Relaxed structures: P4/mmm Ba2Nb5O9(001) on Pm-3m CoAl(110)

2 cells of Ba2Nb5O9(001) on 3 of CoAl(110), with [100] along [1-10]; the film is strained by +1.4% and −4.4% in the plane and +1.3% along its normal. The learned potential PET-MAD placed the film on the substrate, for up to three pairs of terminations. DFT then relaxed up to 6 Å on each side of the interface, with the rest of the substrate held and the rest of the film rigid, and the same atoms of each slab alone.

The interface (18 Al, 4 Ba, 18 Co, 10 Nb and 18 O atoms), relaxed in r2SCAN+rVV10:
68
Lattice="0 3.9832 0 -8.4495 0 0 0 0 36" pbc="T T F"
Al -7.041 0.005 6.577
Al -4.224 0.005 6.577
Al -1.408 0.005 6.577
Co -8.449 1.994 6.736
Co -5.632 1.994 6.736
Co -2.816 1.994 6.736
Al -7.041 1.991 8.627
Al -4.225 1.991 8.627
Al -1.408 1.991 8.627
Co -5.633 3.982 8.673
Co -2.816 3.982 8.673
Co 0 3.982 8.673
Al -7.042 0 10.62
Al -4.225 0 10.62
Al -1.409 0 10.62
Co -5.633 1.992 10.63
Co -2.816 1.992 10.63
Co 0 1.992 10.63
Co -5.627 0 12.616
Co -2.816 0 12.632
Co -0.006 0 12.616
Al -7.041 1.992 12.605
Al -4.223 1.992 12.616
Al -1.41 1.992 12.616
Al -7.041 0 14.593
Al -4.208 0 14.629
Al -1.424 0 14.63
Co -5.63 1.992 14.58
Co -2.816 1.992 14.631
Co -0.003 1.992 14.581
Co -5.618 0 16.567
Co -0.014 0 16.569
Al -7.04 1.992 16.63
Al -4.25 1.992 16.618
Al -1.383 1.992 16.621
Co -2.816 0 16.782
Nb -5.001 0.001 18.823
Nb -0.62 0 18.825
O -4.91 1.992 19.24
O -0.731 1.992 19.239
O -2.824 3.982 19.161
O -7.042 0 19.321
Nb -2.82 0 21.24
O -7.044 1.992 21.245
O -2.82 1.992 21.23
Nb -4.926 1.992 21.296
Nb -0.713 1.992 21.295
Nb -7.044 0 21.355
Nb -4.921 0 23.28
Nb -0.717 0 23.28
O -2.82 0 23.398
O -0.728 1.992 23.45
O -7.044 0 23.478
O -4.911 1.992 23.45
Ba -7.043 1.992 25.359
Ba -2.818 1.992 25.359
O -4.932 0 25.501
O -0.707 0 25.501
O -4.93 1.99 27.503
O -0.705 1.99 27.503
O -7.044 3.982 27.517
Nb -4.931 3.982 27.492
O -2.819 3.982 27.517
Nb -0.706 3.982 27.492
Ba -7.036 1.992 29.404
Ba -2.811 1.992 29.404
O -4.936 3.98 29.492
O -0.711 3.98 29.492

The strained slab of P4/mmm Ba2Nb5O9(001) alone (4 Ba, 10 Nb and 18 O atoms), relaxed in r2SCAN+rVV10:
32
Lattice="0 3.9832 0 -8.4495 0 0 0 0 24" pbc="T T F"
O -7.043 0.003 6.894
O -2.818 0.003 6.894
O -4.931 1.994 6.87
O -0.706 1.994 6.87
Nb -4.927 0.002 6.966
Nb -0.703 0.002 6.966
Nb -7.043 0.002 8.938
Nb -2.818 0.002 8.938
Nb -4.929 1.994 8.947
Nb -0.704 1.994 8.947
O -7.042 1.994 9.04
O -2.817 1.994 9.04
Nb -4.93 0.002 11.022
Nb -0.705 0.002 11.022
O -7.042 0.002 11.107
O -2.817 0.002 11.107
O -4.93 1.994 11.096
O -0.705 1.994 11.096
Ba -7.042 1.994 13.031
Ba -2.817 1.994 13.031
O -4.931 0.001 13.173
O -0.706 0.001 13.173
O -7.043 0 15.189
Nb -4.929 0 15.164
O -2.818 0 15.189
Nb -0.705 0 15.164
O -4.929 1.991 15.175
O -0.704 1.991 15.175
Ba -7.035 1.994 17.076
Ba -2.81 1.994 17.076
O -4.935 3.981 17.164
O -0.71 3.981 17.164

The interface (18 Al, 4 Ba, 18 Co, 10 Nb and 18 O atoms), relaxed in r2SCAN+rVV10:
68
Lattice="0 3.9832 0 -8.4495 0 0 0 0 38.4" pbc="T T F"
Al -7.041 0.005 7.384
Al -4.224 0.005 7.384
Al -1.408 0.005 7.384
Co -8.449 1.994 7.543
Co -5.632 1.994 7.543
Co -2.816 1.994 7.543
Al -7.041 1.991 9.434
Al -4.225 1.991 9.434
Al -1.408 1.991 9.434
Co -5.633 3.982 9.48
Co -2.816 3.982 9.48
Co 0 3.982 9.48
Al -7.042 0 11.427
Al -4.225 0 11.427
Al -1.409 0 11.427
Co -5.633 1.992 11.437
Co -2.816 1.992 11.437
Co 0 1.992 11.437
Co -5.633 0 13.421
Co -2.815 0 13.42
Co -0.001 0 13.42
Al -7.044 1.992 13.428
Al -4.223 1.992 13.428
Al -1.408 1.992 13.426
Al -7.045 0 15.423
Al -4.222 0 15.423
Al -1.408 0 15.428
Co -5.633 1.992 15.39
Co -2.809 1.992 15.394
Co -0.008 1.992 15.394
Co -5.633 0.001 17.337
Co -2.81 0 17.347
Co -0.007 0.001 17.348
Al -7.045 1.992 17.444
Al -4.221 1.992 17.442
Al -1.409 1.992 17.542
Ba -7.777 0.003 20.539
Ba -3.505 0.004 20.538
O -5.661 1.997 20.824
O -1.434 1.996 20.829
O -7.766 1.996 22.742
Nb -5.645 1.996 22.695
O -3.542 1.996 22.74
Nb -1.42 1.996 22.708
O -5.649 0.005 22.791
O -1.424 0.005 22.792
Ba -7.758 0.004 24.76
Ba -3.542 0.004 24.76
O -5.654 1.997 24.768
O -1.43 1.996 24.767
O -5.656 0.004 26.779
O -1.431 0.004 26.779
O -7.768 1.996 26.792
O -3.543 1.996 26.792
Nb -5.652 1.996 26.88
Nb -1.427 1.996 26.88
O -7.764 0.003 28.835
O -3.539 0.003 28.835
Nb -5.653 0.001 28.949
Nb -1.428 0.001 28.949
Nb -7.772 1.995 28.976
Nb -3.547 1.995 28.976
Nb -5.646 2.003 30.92
Nb -1.421 2.003 30.92
O -7.77 1.999 31.016
O -3.545 1.999 31.016
O -5.663 0.009 31.061
O -1.438 0.009 31.061

The strained slab of P4/mmm Ba2Nb5O9(001) alone (4 Ba, 10 Nb and 18 O atoms), relaxed in r2SCAN+rVV10:
32
Lattice="0 3.9832 0 -8.4495 0 0 0 0 24" pbc="T T F"
Ba -7.765 0.009 6.903
Ba -3.54 0.009 6.903
O -5.655 1.999 6.881
O -1.43 1.999 6.881
O -5.654 0.008 8.834
O -1.429 0.008 8.834
O -7.766 1.999 8.819
Nb -5.654 1.999 8.836
O -3.541 1.999 8.819
Nb -1.429 1.999 8.836
O -5.653 2 10.837
O -1.429 2 10.837
Ba -7.766 0.007 10.965
Ba -3.542 0.007 10.965
O -5.657 0.007 12.886
O -1.432 0.007 12.886
O -7.769 1.998 12.898
O -3.544 1.998 12.898
Nb -5.652 1.999 12.986
Nb -1.428 1.999 12.986
O -7.765 0.006 14.942
O -3.54 0.006 14.942
Nb -5.654 0.004 15.056
Nb -1.429 0.004 15.056
Nb -7.772 1.998 15.082
Nb -3.547 1.998 15.082
Nb -5.647 2.006 17.026
Nb -1.422 2.006 17.026
O -7.771 2.002 17.122
O -3.546 2.002 17.122
O -5.663 0.012 17.168
O -1.438 0.012 17.168
